Relaxed point defects in LuScO3 (P63cm)

Each is one defect in a periodic cell, named by the atoms that it adds and removes. Nearby atoms may have rearranged, and its site needn't be the most stable one. Unless it was free, the lattice is the bulk crystal's, which may come from another functional.

O in place of one Lu atom (Lu17O55Sc18, charge +1, atomic moments summing to 1.8 μB), loosely relaxed in r2SCAN:
90
Lattice="9.1236 5.2675 0 0 10.535 0 0 0 12.0857" pbc="T T T"
Lu 6.085 10.544 0.006
Lu 3.07 1.868 0.395
Lu 6.118 3.534 0.436
Lu 0.077 3.596 0.394
Lu 6.043 6.986 0.4
Lu 3.039 8.733 0.403
Lu 9.107 12.329 0.452
O 0.144 0.253 0.659
O 8.579 6.606 1.19
O 5.144 8.915 1.203
O 7.942 10.549 1.229
O 1.431 10.726 1.186
O 5.159 12.158 1.225
O 2.146 3.728 1.271
O 4.87 5.27 1.261
O 2.119 6.865 1.251
O 8.138 14.106 1.318
O 6.199 7.029 2.869
O 9.094 8.713 2.924
O 2.99 8.881 2.867
O 2.995 12.234 2.922
O 6.052 3.504 3.065
O 0.008 6.995 3.056
Sc 5.069 8.775 3.235
Sc 2.022 3.507 3.28
Sc 5.086 5.278 3.279
Sc 2.026 7.046 3.282
Sc 8.111 10.507 3.27
Sc 5.042 12.278 3.266
Sc 8.085 14.005 3.346
Sc 8.135 7.006 3.418
Sc 1.999 10.548 3.418
O 3.041 5.274 3.637
O 6.071 10.516 3.6
O 9.104 15.769 3.678
O 4.951 8.576 5.249
O 1.921 3.329 5.291
O 5.262 5.289 5.301
O 1.946 7.203 5.296
O 8.016 7.173 5.348
O 2.205 10.527 5.346
O 8.285 10.494 5.295
O 4.945 12.423 5.293
O 8.014 13.879 5.359
Lu 3.04 5.265 6.004
Lu 6.067 10.51 6.008
Lu 9.105 15.776 6.118
Lu 3.046 8.756 6.55
Lu 9.113 12.267 6.516
Lu 6.068 14.03 6.516
Lu 3.047 1.762 6.557
Lu 0.001 3.521 6.559
Lu 6.061 7.012 6.553
O 0.931 1.612 7.283
O 3.96 3.676 7.267
O 1.205 5.269 7.268
O 7.239 5.261 7.287
O 3.957 6.856 7.285
O 0.938 8.897 7.284
O 6.984 8.926 7.287
O 4.238 10.512 7.286
O 6.984 12.099 7.259
O 6.081 7.023 9.036
O 3.043 8.776 9.035
O 9.099 8.796 9.002
O 3.069 12.279 9.002
O 9.096 12.272 9.007
O 6.081 14.014 9.009
Sc 4.057 3.513 9.311
Sc 1.013 5.267 9.314
Sc 4.056 7.019 9.314
Sc 7.094 8.76 9.34
Sc 4.039 10.524 9.338
Sc 7.079 12.261 9.307
Sc 1.015 1.754 9.361
Sc 7.109 5.245 9.372
Sc 0.994 8.773 9.358
O 0.014 10.536 9.568
O 3.046 5.277 9.682
O 6.059 10.497 9.736
O 1.31 2.276 11.237
O 6.659 5.27 11.296
O 1.234 8.389 11.299
O 7.188 12.449 11.338
O 4.164 3.369 11.351
O 0.831 5.298 11.352
O 4.153 7.199 11.368
O 7.245 8.554 11.412
O 3.782 10.551 11.411
Lu 3.047 5.279 12.054

O in place of one Lu atom (Lu17O55Sc18, charge -1), loosely relaxed in r2SCAN:
90
Lattice="9.1236 5.2675 0 0 10.535 0 0 0 12.0857" pbc="T T T"
Lu 3.089 5.242 0.053
O 9.096 9.639 0.306
Lu 3.041 1.761 0.493
Lu 6.093 3.538 0.459
Lu 6.138 7.061 0.464
Lu 0.014 7.205 0.503
Lu 3.081 8.785 0.467
O 8.108 10.463 1.057
O 4.934 5.303 1.237
O 2.106 6.886 1.241
O 5.229 12.121 1.244
O 8.116 6.727 1.297
O 5.156 8.967 1.278
O 1.872 10.499 1.272
O 8.196 14.247 1.258
O 2.477 3.665 1.358
O 9.078 12.287 2.945
O 6.071 3.525 3.015
O 3.044 8.743 3.044
O 6.063 7.045 3.065
O 3.068 12.22 3.075
O 0.026 3.512 3.233
Sc 8.128 7.03 3.233
Sc 2.047 3.487 3.257
Sc 5.058 5.286 3.279
Sc 2.008 7.018 3.291
Sc 5.072 8.78 3.303
Sc 2.036 10.506 3.309
Sc 8.167 10.495 3.326
Sc 5.085 12.281 3.275
Sc 8.09 14.069 3.299
O 6.146 10.524 3.603
O 3.032 5.299 3.659
O 0.013 10.521 3.667
O 1.997 3.359 5.33
O 5.235 5.264 5.314
O 7.996 7.132 5.317
O 1.899 7.182 5.314
O 4.972 8.644 5.334
O 2.207 10.521 5.344
O 8.305 10.585 5.299
O 5.005 12.431 5.316
O 8.023 13.874 5.314
Lu 3.042 5.265 6.013
Lu 9.12 5.273 6.03
Lu 6.088 10.541 6.034
Lu 9.122 8.734 6.391
Lu 3.048 1.76 6.512
Lu 6.079 3.514 6.508
Lu 6.077 7.016 6.51
Lu 3.037 8.779 6.513
Lu 9.121 12.308 6.522
O 7.041 8.936 7.235
O 0.924 1.627 7.26
O 3.979 3.69 7.281
O 1.156 5.235 7.286
O 7.266 5.248 7.266
O 3.921 6.864 7.29
O 0.921 8.924 7.298
O 4.245 10.521 7.278
O 7.028 12.15 7.294
O 6.043 7.015 8.944
O 3.063 1.775 8.967
O 6.072 3.525 9.028
O 3.043 8.793 9.048
O 0.029 7.014 9.079
O 9.097 8.77 9.122
Sc 1.014 1.76 9.342
Sc 4.04 3.523 9.326
Sc 0.975 5.227 9.259
Sc 7.077 5.286 9.314
Sc 1.014 8.799 9.334
Sc 7.062 8.784 9.302
Sc 4.052 10.562 9.316
Sc 7.108 12.336 9.34
Sc 4.033 7.023 9.352
O 9.096 5.267 9.63
O 6.084 10.618 9.617
O 2.948 5.26 9.728
O 6.798 8.594 11.208
O 1.325 1.704 11.267
O 4.204 3.345 11.324
O 6.902 5.276 11.319
O 3.921 10.511 11.342
O 4.103 7.158 11.36
O 1.117 8.643 11.361
O 7.224 12.46 11.371
O 0.709 5.279 11.472
Lu 6.057 10.497 11.984
Lu 0.023 0.117 12.072

O in place of one Lu atom (Lu17O55Sc18, charge -3), loosely relaxed in r2SCAN:
90
Lattice="9.1236 5.2675 0 0 10.535 0 0 0 12.0857" pbc="T T T"
Lu 0.017 0.07 0.006
Lu 3.035 5.244 0.025
Lu 6.117 10.483 0.006
Lu 3 1.765 0.488
Lu 6.129 7.053 0.485
Lu 3.028 8.766 0.48
Lu 6.084 14.037 0.457
Lu 9.095 12.29 0.555
O 4.932 5.273 1.242
O 5.133 12.145 1.242
O 8.082 6.651 1.349
O 2.122 6.859 1.33
O 5.127 8.929 1.301
O 1.863 10.513 1.311
O 7.789 10.755 1.348
O 8.197 14.156 1.261
O 2.436 3.662 1.374
O 6.073 14.034 3.027
O 0.016 7.035 3.098
O 6.04 7.026 3.096
O 3.028 8.76 3.079
O 3.036 12.226 3.114
O 9.119 8.767 3.232
Sc 2.011 3.489 3.27
Sc 5.048 5.258 3.277
Sc 2.023 7.014 3.347
Sc 8.106 7.028 3.266
Sc 5.047 8.765 3.329
Sc 2.017 10.509 3.336
Sc 8.109 10.506 3.268
Sc 5.061 12.264 3.272
Sc 8.101 14.047 3.3
O 3.033 5.269 3.698
O 6.058 10.505 3.684
O 9.121 15.781 3.693
O 1.97 3.337 5.348
O 5.237 5.245 5.317
O 7.985 7.125 5.346
O 8.251 10.554 5.346
O 4.963 12.425 5.31
O 8.004 13.875 5.33
O 1.924 7.166 5.373
O 4.939 8.601 5.356
O 2.196 10.492 5.365
Lu 3.041 5.24 6.037
Lu 6.061 10.517 6.034
Lu 9.108 15.788 6.051
Lu 9.102 8.751 6.443
Lu 6.063 7.004 6.522
Lu 3.03 12.261 6.517
Lu 9.093 12.276 6.519
Lu 6.06 14.024 6.494
Lu 3.017 8.753 6.565
O 0.914 1.597 7.266
O 3.976 3.63 7.272
O 1.178 5.228 7.259
O 7.241 5.234 7.275
O 3.943 6.845 7.308
O 0.909 8.926 7.317
O 6.995 8.912 7.263
O 4.22 10.497 7.308
O 6.951 12.133 7.263
O 9.058 12.264 8.897
O 6.057 7.002 8.99
O 9.1 8.759 9.017
O 3.035 12.254 8.988
O 6.079 14.033 9.021
O 3.007 8.743 9.065
Sc 0.991 1.741 9.344
Sc 4.06 3.451 9.321
Sc 1.028 5.246 9.266
Sc 7.067 5.255 9.325
Sc 7.083 8.768 9.34
Sc 7.073 12.28 9.306
Sc 4.039 6.983 9.371
Sc 0.967 8.727 9.378
Sc 4.026 10.506 9.365
O 3.096 5.184 9.592
O 9.072 5.24 9.613
O 6.063 10.558 9.632
O 1.286 6.337 11.013
O 1.268 1.684 11.272
O 4.183 3.326 11.329
O 0.878 4.909 11.348
O 6.897 5.252 11.333
O 6.914 8.589 11.272
O 7.228 12.451 11.32
O 4.134 7.155 11.378
O 1.108 8.76 11.39
O 3.905 10.489 11.377

O in place of one Lu atom (Lu17O55Sc18, charge -5), relaxed in r2SCAN:
90
Lattice="9.1236 5.2675 0 0 10.535 0 0 0 12.0857" pbc="T T T"
Lu 3.037 5.227 0.01
Lu 6.056 10.566 0.019
Lu 9.099 8.66 0.226
Lu 0.014 7.017 0.446
Lu 6.124 6.996 0.398
Lu 3.001 8.767 0.428
Lu 3.015 12.263 0.503
Lu 6.123 14.057 0.492
O 2.05 3.669 1.324
O 4.861 5.267 1.337
O 2.129 6.826 1.313
O 8.106 7.08 1.317
O 5.107 8.899 1.288
O 2.045 10.497 1.326
O 7.99 10.5 1.275
O 5.151 12.151 1.317
O 8.132 13.997 1.332
O 3.045 1.764 3.11
O 6.074 3.509 3.119
O 6.068 6.998 3.132
O 0.025 6.976 3.152
O 3.042 8.731 3.158
O 0.012 3.497 3.28
Sc 2.015 3.493 3.341
Sc 5.08 5.255 3.348
Sc 2.039 6.988 3.325
Sc 8.114 7.013 3.297
Sc 5.066 8.751 3.301
Sc 2.032 10.514 3.293
Sc 8.122 10.5 3.292
Sc 5.065 12.296 3.349
Sc 8.124 14.022 3.296
O 3.055 5.232 3.694
O 0.005 10.515 3.65
O 6.078 10.521 3.659
O 1.955 7.146 5.324
O 5.004 8.602 5.341
O 8.271 10.525 5.347
O 1.979 3.335 5.381
O 5.26 5.24 5.378
O 8.017 7.129 5.369
O 2.213 10.545 5.353
O 4.987 12.438 5.37
O 8.009 13.898 5.36
Lu 3.061 5.239 6.05
Lu 0.007 10.521 6.101
Lu 6.1 10.505 6.053
Lu 0.016 3.505 6.545
Lu -0.001 7.007 6.51
Lu 3.055 8.758 6.507
Lu 6.08 6.997 6.585
Lu 3.045 12.28 6.604
Lu 6.101 14.049 6.625
O 1.237 5.308 7.243
O 0.98 8.847 7.231
O 0.93 1.603 7.307
O 3.974 3.674 7.333
O 7.282 5.261 7.341
O 3.909 6.846 7.271
O 7.021 8.906 7.292
O 4.256 10.501 7.262
O 7.007 12.108 7.273
O 0.074 3.659 8.877
O 5.937 7.03 8.907
O 3.119 8.769 8.989
O 3.113 12.247 8.982
O 9.092 12.228 8.964
O 6.092 13.984 9.023
Sc 1.059 5.275 9.31
Sc 4.04 6.987 9.346
Sc 1.092 8.647 9.333
Sc 4.09 10.518 9.317
Sc 7.095 12.263 9.325
Sc 0.858 1.678 9.425
Sc 4.09 3.451 9.402
Sc 7.184 8.626 9.375
Sc 7.263 5.401 9.488
O 0.162 10.278 9.478
O 3.073 5.214 9.715
O 6.089 10.535 9.656
O 8.14 7.062 10.129
O 1.466 2.254 11.217
O 1.323 8.203 11.242
O 0.826 5.248 11.332
O 6.474 5.189 11.286
O 4.169 3.322 11.427
O 4.147 7.155 11.372
O 7.023 8.796 11.434
O 3.898 10.525 11.354
O 7.18 12.413 11.363

O in place of one Lu atom (Lu17O55Sc18, charge -2, atomic moments summing to 0.9 μB), loosely relaxed in r2SCAN:
90
Lattice="9.1236 5.2675 0 0 10.535 0 0 0 12.0857" pbc="T T T"
Lu 3.118 5.253 0.027
Lu 6.12 10.511 0
Lu 3.003 1.757 0.472
Lu 6.074 3.517 0.474
Lu 6.15 7.072 0.479
Lu 3.038 8.767 0.47
Lu 9.045 12.371 0.642
O 4.928 5.294 1.248
O 2.358 3.693 1.312
O 8.107 6.684 1.322
O 2.093 6.841 1.262
O 5.13 8.941 1.286
O 1.859 10.495 1.285
O 7.813 10.74 1.329
O 5.127 12.16 1.25
O 8.159 14.231 1.293
O 6.057 3.513 3.04
O 3.029 8.756 3.037
O 6.056 7.043 3.085
O 0.006 7.071 3.059
O 3.018 12.258 3.063
Sc 8.118 7.04 3.248
O 9.121 8.788 3.247
Sc 1.997 3.506 3.273
Sc 5.063 5.281 3.289
Sc 2.024 7.019 3.311
Sc 5.054 8.779 3.318
Sc 2.018 10.515 3.316
Sc 8.102 10.523 3.26
Sc 5.051 12.281 3.28
Sc 8.084 14.076 3.33
O 3.04 5.275 3.661
O 0.006 10.528 3.691
O 6.057 10.526 3.678
O 1.982 3.35 5.325
O 5.24 5.261 5.32
O 7.988 7.134 5.335
O 1.933 7.177 5.336
O 4.949 8.619 5.347
O 2.213 10.513 5.347
O 8.263 10.579 5.333
O 4.973 12.447 5.325
O 8.01 13.886 5.343
Lu 3.053 5.256 6.011
Lu 9.116 5.269 6.049
Lu 6.077 10.538 6.04
Lu 9.098 8.755 6.415
Lu 6.072 7.02 6.52
Lu 3.039 12.288 6.523
Lu 9.113 12.288 6.517
Lu 6.074 14.04 6.522
Lu 3.034 8.773 6.553
O 1.191 5.233 7.241
O 0.922 1.61 7.26
O 3.971 3.673 7.287
O 7.252 5.253 7.278
O 3.935 6.858 7.302
O 0.92 8.924 7.309
O 7.006 8.928 7.253
O 4.227 10.522 7.305
O 7.002 12.15 7.291
O 3.046 1.761 8.996
O 0.029 6.964 8.997
O 6.064 7.021 8.986
O 9.097 8.763 9.012
O 6.082 14.04 9.028
O 3.03 8.782 9.07
Sc 1.062 5.186 9.208
Sc 0.999 1.736 9.337
Sc 4.063 3.496 9.329
Sc 7.073 5.268 9.324
Sc 7.074 8.793 9.329
Sc 7.121 12.302 9.34
Sc 4.057 7.026 9.352
Sc 0.998 8.746 9.367
Sc 4.047 10.549 9.358
O 6.08 10.597 9.638
O 9.081 15.765 9.626
O 3.057 5.255 9.667
O 0.818 5.669 11.245
O 1.276 1.641 11.261
O 4.183 3.354 11.334
O 6.884 5.268 11.327
O 6.916 8.616 11.262
O 0.947 4.284 11.416
O 4.117 7.165 11.369
O 1.075 8.617 11.383
O 3.902 10.504 11.373
O 7.207 12.5 11.352
Lu 0.003 0.056 12.08

O in place of one Lu atom (Lu17O55Sc18, charge -4, atomic moments summing to 0.9 μB), loosely relaxed in r2SCAN:
90
Lattice="9.1236 5.2675 0 0 10.535 0 0 0 12.0857" pbc="T T T"
Lu 3.06 5.231 0.01
Lu 6.075 10.543 0.027
Lu 0.045 3.415 0.38
Lu 6.138 6.934 0.388
Lu 0.025 7.033 0.447
Lu 3.016 8.759 0.449
Lu 3.039 12.243 0.494
Lu 6.119 14.023 0.492
O 2.112 3.667 1.333
O 4.885 5.263 1.335
O 2.139 6.82 1.302
O 8.098 7.044 1.313
O 5.171 8.87 1.255
O 2.049 10.5 1.319
O 7.979 10.488 1.253
O 5.175 12.102 1.299
O 8.123 14.008 1.319
O 0.029 6.975 3.108
O 3.063 8.726 3.105
O 3.059 12.291 3.109
O 6.067 14.028 3.112
O 0.03 3.495 3.182
O 6.076 6.984 3.17
Sc 2.045 6.987 3.319
Sc 8.121 7.001 3.291
Sc 5.083 8.74 3.29
Sc 2.039 10.508 3.285
Sc 8.133 10.501 3.289
Sc 5.071 12.281 3.348
Sc 8.124 14.021 3.286
Sc 2.036 3.488 3.351
Sc 5.081 5.245 3.351
O 6.092 10.511 3.65
O 3.055 5.236 3.701
O 0.011 10.509 3.651
O 1.945 7.16 5.323
O 4.986 8.614 5.331
O 8.288 10.523 5.331
O 1.968 3.338 5.382
O 5.248 5.232 5.38
O 8.033 7.148 5.36
O 2.205 10.543 5.355
O 4.986 12.428 5.366
O 8.009 13.895 5.356
Lu 6.094 10.511 6.031
Lu 3.054 5.246 6.059
Lu 0.001 10.529 6.101
Lu 0.024 3.51 6.535
Lu 0.005 7.019 6.512
Lu 6.069 6.999 6.539
Lu 3.036 8.768 6.513
Lu 3.035 12.273 6.606
Lu 6.095 14.041 6.606
O 0.923 1.618 7.329
O 3.965 3.663 7.333
O 1.225 5.306 7.269
O 7.257 5.275 7.329
O 3.912 6.857 7.273
O 0.957 8.872 7.26
O 7.02 8.908 7.267
O 4.26 10.504 7.276
O 7.014 12.095 7.278
O 0.039 3.637 8.906
O 5.951 7.051 8.907
O 3.078 8.783 8.997
O 3.086 12.247 9.003
O 9.1 12.26 8.995
O 6.097 13.986 9.006
Sc 1.043 5.285 9.338
Sc 4.022 7.005 9.342
Sc 7.151 8.679 9.294
Sc 4.076 10.517 9.324
Sc 7.098 12.261 9.325
Sc 4.085 3.456 9.402
Sc 1.04 8.728 9.365
Sc 0.877 1.749 9.452
Sc 7.164 5.378 9.453
O 0.076 10.398 9.495
O 3.066 5.222 9.712
O 6.102 10.498 9.663
O 8.09 7.055 10.332
O 1.466 2.288 11.239
O 6.404 5.142 11.242
O 1.314 8.254 11.251
O 4.171 3.304 11.418
O 0.837 5.242 11.355
O 4.161 7.161 11.36
O 7.13 8.711 11.372
O 3.92 10.512 11.356
O 7.18 12.394 11.356

O in place of one Sc atom (Lu18O55Sc17, charge -1), loosely relaxed in r2SCAN:
90
Lattice="9.1236 5.2675 0 0 10.535 0 0 0 12.0857" pbc="T T T"
Lu 0.026 0.023 0.021
Lu 3.023 5.297 0.002
Lu 2.987 8.875 0.412
Lu 6.078 3.515 0.475
Lu 6.047 7.041 0.495
Lu 9.095 8.786 0.464
Lu 9.121 12.305 0.484
Lu 3.01 1.767 0.587
O 1.868 10.554 1.074
O 2.033 3.753 1.206
O 4.878 5.276 1.243
O 8.159 6.89 1.221
O 7.918 10.54 1.235
O 5.202 12.122 1.219
O 8.19 14.192 1.222
O 2.156 6.965 1.295
O 5.073 8.952 1.274
O 3.17 2.052 2.874
O 6.074 3.518 2.992
O 6.038 7.056 3.015
O 9.093 8.783 3
O 9.108 12.257 3.001
O 2.929 8.861 3.19
Sc 2.011 3.536 3.268
Sc 5.06 5.267 3.286
Sc 1.952 7.038 3.339
Sc 8.099 7.007 3.283
Sc 5.035 8.825 3.315
Sc 8.098 10.513 3.289
Sc 5.04 12.291 3.265
Sc 8.104 14.064 3.279
O 3.026 5.311 3.645
O 8.864 5.264 3.718
O 6.097 10.508 3.666
O 2.822 10.258 3.776
O 2.307 10.287 5.134
O 1.946 3.357 5.326
O 5.248 5.251 5.319
O 7.996 7.224 5.341
O 4.963 8.594 5.342
O 8.302 10.526 5.332
O 4.977 12.431 5.324
O 8.002 13.814 5.334
O 1.938 7.15 5.359
Lu 9.055 5.246 5.94
Lu 3.045 5.246 6.014
Lu 6.079 10.527 6.021
Lu 3.078 1.804 6.508
Lu 0.002 3.496 6.503
Lu 6.095 7.011 6.51
Lu 9.116 12.276 6.522
Lu 6.081 14.027 6.501
Lu 3.076 8.68 6.589
O 0.979 1.53 7.213
O 0.958 8.969 7.243
O 3.965 3.642 7.295
O 7.281 5.246 7.266
O 1.206 5.251 7.29
O 3.982 6.819 7.309
O 6.992 8.934 7.292
O 4.185 10.524 7.251
O 6.985 12.12 7.294
O 0.007 3.489 9.001
O 0.006 7.032 8.984
O 6.096 7.017 9.031
O 3.057 8.76 9.032
O 3.053 12.296 9.021
O 6.082 14.044 9.047
Sc 1.025 1.74 9.313
Sc 1.011 5.262 9.323
Sc 7.097 5.261 9.343
Sc 1.011 8.784 9.3
Sc 7.104 8.772 9.326
Sc 4.066 10.539 9.311
Sc 7.105 12.292 9.329
Sc 4.058 3.504 9.371
Sc 4.073 7.003 9.358
O 6.095 10.538 9.644
O 0.001 0 9.671
O 3.033 5.262 9.684
O 1.077 1.977 11.309
O 0.807 5.315 11.338
O 6.865 5.283 11.34
O 4.145 7.193 11.348
O 1.082 8.574 11.3
O 7.143 8.63 11.35
O 3.913 10.565 11.307
O 7.195 12.447 11.342
O 4.133 3.379 11.377
Lu 6.068 10.544 12.059

O in place of one Sc atom (Lu18O55Sc17, charge -3), loosely relaxed in r2SCAN:
90
Lattice="9.1236 5.2675 0 0 10.535 0 0 0 12.0857" pbc="T T T"
Lu 0.051 0.03 0.022
Lu 6.045 3.568 0.476
Lu 6.077 7.07 0.504
Lu 3.012 8.826 0.535
Lu 9.119 8.808 0.473
Lu 9.066 12.328 0.466
Lu 3.023 12.276 0.602
O 1.868 10.537 1.11
O 2.069 3.719 1.229
O 4.858 5.316 1.234
O 1.972 6.864 1.199
O 8.217 6.904 1.202
O 5.216 9.023 1.241
O 7.916 10.554 1.223
O 5.221 12.172 1.23
O 8.151 14.231 1.219
O 3.813 7.449 2.822
O 3.145 1.917 2.901
O 3.043 8.745 2.903
O 6.011 3.63 3.015
O 6.24 7.049 2.993
O 9.11 8.822 2.983
O 9.036 12.308 2.988
Sc 2.011 3.437 3.307
Sc 4.986 5.418 3.281
Sc 1.935 6.95 3.307
Sc 8.214 6.996 3.282
Sc 5.189 8.807 3.295
Sc 8.098 10.554 3.281
Sc 5.039 12.36 3.285
Sc 8.062 14.108 3.293
O 2.947 5.176 3.699
O 8.941 5.246 3.718
O 6.113 10.613 3.671
O 5.218 5.323 5.313
O 1.911 7.188 5.317
O 8.014 7.249 5.331
O 4.992 8.667 5.323
O 8.298 10.553 5.323
O 4.962 12.48 5.343
O 7.978 13.849 5.333
O 1.903 3.342 5.363
O 2.178 10.553 5.487
Lu 3.021 5.273 6.036
Lu 0.046 10.547 5.954
Lu 6.074 10.578 6.023
Lu 6.063 3.549 6.503
Lu 6.077 7.052 6.516
Lu 3.008 8.847 6.463
Lu 9.108 8.788 6.521
Lu 2.997 12.254 6.491
Lu 9.102 12.315 6.513
O 0.872 1.64 7.324
O 3.956 3.704 7.306
O 1.179 5.294 7.294
O 7.256 5.295 7.282
O 3.954 6.89 7.3
O 0.887 8.911 7.3
O 6.992 8.969 7.296
O 4.274 10.544 7.32
O 6.988 12.168 7.294
O 3.03 1.773 9.045
O 6.065 3.548 9.047
O 6.07 7.058 9.043
O 9.105 8.816 9.048
O 9.096 12.305 9.045
O 3.02 8.811 9.057
Sc 1.003 1.785 9.345
Sc 4.036 3.533 9.346
Sc 0.993 5.294 9.332
Sc 7.087 5.3 9.332
Sc 4.04 7.057 9.338
Sc 0.994 8.799 9.33
Sc 7.085 8.807 9.331
Sc 4.042 10.558 9.346
Sc 7.076 12.327 9.324
O 3.02 5.301 9.688
O 9.117 5.294 9.692
O 6.087 10.567 9.666
O 1.105 1.983 11.342
O 0.78 5.289 11.325
O 6.864 5.318 11.339
O 1.083 8.603 11.33
O 7.173 8.638 11.338
O 7.155 12.509 11.324
O 4.121 3.384 11.362
O 4.136 7.218 11.363
O 3.908 10.556 11.353
Lu 6.073 10.578 12.047
Lu 2.999 5.305 12.084

O in place of one Sc atom (Lu18O55Sc17, charge -2, atomic moments summing to 0.9 μB), loosely relaxed in r2SCAN:
90
Lattice="9.1236 5.2675 0 0 10.535 0 0 0 12.0857" pbc="T T T"
Lu 0.05 10.532 0.027
Lu 6.063 3.507 0.487
Lu 6.066 7.031 0.486
Lu 9.096 8.779 0.457
Lu 9.09 12.293 0.456
Lu 3.017 8.794 0.581
Lu 3.015 12.266 0.585
O 1.873 10.528 1.094
O 2.033 3.717 1.197
O 4.865 5.269 1.234
O 2.022 6.809 1.189
O 8.179 6.876 1.216
O 5.213 8.961 1.226
O 7.925 10.533 1.22
O 5.208 12.113 1.227
O 8.174 14.193 1.219
O 3.174 8.464 2.839
O 3.154 2.027 2.855
O 6.066 3.516 2.999
O 6.076 7.02 2.997
O 9.09 8.792 2.997
O 9.084 12.276 2.997
Sc 2.004 3.514 3.268
Sc 5.055 5.272 3.277
Sc 2.001 7.004 3.261
Sc 8.111 7.005 3.278
Sc 5.028 8.787 3.284
Sc 8.085 10.534 3.275
Sc 5.023 12.282 3.284
Sc 8.106 14.063 3.279
O 3.031 5.26 3.644
O 8.866 5.265 3.736
O 6.091 10.538 3.673
O 2.808 10.485 4.071
O 1.947 3.357 5.335
O 5.245 5.271 5.321
O 1.947 7.182 5.325
O 7.993 7.235 5.34
O 4.97 8.608 5.346
O 8.303 10.536 5.323
O 2.213 10.562 5.341
O 4.966 12.463 5.345
O 7.993 13.837 5.342
Lu 3.038 5.27 5.998
Lu 9.036 5.272 5.959
Lu 6.074 10.536 6.008
Lu 0.001 7.029 6.501
Lu 6.081 7.032 6.506
Lu 9.122 8.775 6.5
Lu 6.081 14.043 6.505
Lu 3.075 1.827 6.57
Lu 3.07 8.715 6.563
O 0.95 8.972 7.247
O 0.95 1.566 7.252
O 3.969 3.695 7.31
O 1.201 5.269 7.271
O 7.262 5.269 7.279
O 3.963 6.852 7.309
O 6.995 8.945 7.285
O 4.211 10.535 7.276
O 6.993 12.128 7.284
O 3.052 1.77 9.021
O 0.007 3.501 8.99
O 6.085 3.514 9.034
O 0.004 7.038 8.987
O 6.082 7.026 9.03
O 3.05 8.773 9.024
Sc 1.016 1.751 9.323
Sc 1.009 5.269 9.305
Sc 7.094 5.269 9.349
Sc 1.015 8.785 9.32
Sc 7.104 8.778 9.316
Sc 4.056 10.536 9.344
Sc 7.102 12.294 9.316
Sc 4.065 3.515 9.372
Sc 4.062 7.025 9.37
O 6.092 10.537 9.646
O 3.033 5.271 9.683
O 9.122 5.27 9.673
O 1.091 1.954 11.317
O 0.764 5.266 11.292
O 6.862 5.269 11.337
O 1.086 8.576 11.312
O 7.174 8.604 11.319
O 3.911 10.534 11.335
O 7.17 12.465 11.32
O 4.137 3.349 11.365
O 4.137 7.185 11.365
Lu 3.004 5.265 12.07
Lu 6.075 10.536 12.053

Lu in place of one O atom (Lu19O53Sc18, charge +1, atomic moments summing to 1.3 μB), relaxed in r2SCAN:
90
Lattice="9.1236 5.2675 0 0 10.535 0 0 0 12.0857" pbc="T T T"
Lu 3.049 5.272 0.054
Lu 3.076 8.774 0.356
Lu 3.082 12.309 0.35
Lu 0.039 3.525 0.541
Lu 6.119 3.548 0.465
Lu 0.035 7.037 0.535
Lu 6.14 7.009 0.495
O 1.873 10.545 0.999
O 4.918 5.275 1.218
O 8.285 6.849 1.235
O 5.142 8.925 1.204
O 5.174 12.154 1.17
O 8.242 14.228 1.25
O 2.19 3.576 1.294
O 2.18 6.959 1.274
O 7.917 10.566 1.263
O 6.209 6.983 2.927
Sc 1.602 10.658 2.903
O 0.003 3.605 2.993
O 6.069 3.568 2.964
O 0.065 7.034 3.015
O 3.186 12.039 3.106
Sc 5.205 12.333 3.145
Sc 5.108 8.599 3.174
O 2.998 9.111 3.172
Sc 2.007 3.32 3.347
Sc 4.98 5.351 3.267
Sc 2.174 7.096 3.335
Sc 8.201 7.067 3.317
Sc 8.143 10.573 3.299
Sc 8.061 13.989 3.313
O 2.961 5.181 3.656
O 8.914 5.192 3.722
O 6.068 10.519 3.671
Lu 3.704 10.517 4.716
O 5.236 5.269 5.302
O 7.999 7.217 5.348
O 4.849 8.722 5.32
O 4.86 12.347 5.291
O 7.976 13.817 5.347
O 1.925 3.368 5.409
O 1.95 7.159 5.389
O 8.301 10.534 5.365
Lu 3.023 5.257 5.993
Lu 9.079 5.261 6.012
Lu 6.258 10.533 6.13
Lu 6.063 3.518 6.484
Lu 0 7.016 6.54
Lu 6.076 6.999 6.49
Lu 9.121 8.777 6.552
Lu 2.94 1.945 6.745
Lu 2.963 8.568 6.762
O 4.05 10.531 7.128
O 0.877 1.581 7.321
O 3.997 3.72 7.325
O 1.201 5.27 7.334
O 7.234 5.256 7.257
O 3.999 6.794 7.336
O 0.891 8.941 7.308
O 6.978 8.906 7.308
O 6.978 12.155 7.309
O 9.116 8.791 9.046
O 9.118 12.286 9.044
O 3.049 1.785 9.055
O 6.107 7.016 9.063
O 3.051 8.743 9.058
O 6.097 14.051 9.068
Sc 7.101 5.263 9.307
Sc 4.068 10.532 9.272
Sc 0.994 1.771 9.363
Sc 4.083 3.549 9.373
Sc 1.015 5.269 9.377
Sc 4.094 6.983 9.388
Sc 0.992 8.766 9.358
Sc 7.107 8.762 9.37
Sc 7.107 12.305 9.367
O 6.087 10.533 9.623
O 0 0.002 9.674
O 3.041 5.27 9.73
O 1.109 1.97 11.333
O 6.917 5.278 11.334
O 1.1 8.585 11.335
O 3.92 10.535 11.26
O 4.179 3.381 11.361
O 0.861 5.273 11.422
O 4.188 7.168 11.369
O 7.221 8.636 11.381
O 7.221 12.448 11.366
Lu 9.088 5.273 11.996
Lu 6.122 10.533 12.052
